Relaxed structures from a DFT study of these cases:
- solid CH8BN (SMILES [BH3-][NH2+]C); molecular crystal, 4 formula units per primitive cell
- gaseous CH8BN (SMILES [BH3-][NH2+]C); 4 formula units per primitive cell

They can include metastable forms, forms that only their symmetry keeps from distorting, and reference structures, such as a clean host or a free molecule. Many lattices were held, and may come from another functional.

The crystal (CH8BN), relaxed in rev-vdW-DF2 with the lattice free:
{"group": "Pnma", "cell": {"a": 10.918, "b": 6.425, "c": 4.907}, "sites": [["B", "4c", 0.0299, 0.25, 0.1831], ["C", "4c", 0.2099, 0.25, 0.8386], ["H", "4c", 0.0824, 0.75, 0.8158], ["H", "4c", 0.2341, 0.25, 0.6211], ["H", "8d", 0.0388, 0.1215, 0.7748], ["H", "8d", 0.0722, 0.0944, 0.2936], ["H", "8d", 0.2478, 0.111, 0.9376], ["N", "4c", 0.0748, 0.25, 0.8735]]}

A free molecule (1 B, 1 C, 8 H and 1 N atoms), relaxed in rev-vdW-DF2:
11
pbc="F F F"
H -1.31 1.361 0.008
H -1.23 -0.078 -1.432
H -0.127 1.622 -1.629
H -0.402 -1.675 0.393
H -0.472 -0.417 1.65
H 1.044 -1.363 1.421
H 1.151 0.839 0.385
H 1.216 -0.32 -0.773
B -0.644 0.827 -0.863
C 0.179 -0.908 0.918
N 0.597 0.111 -0.078
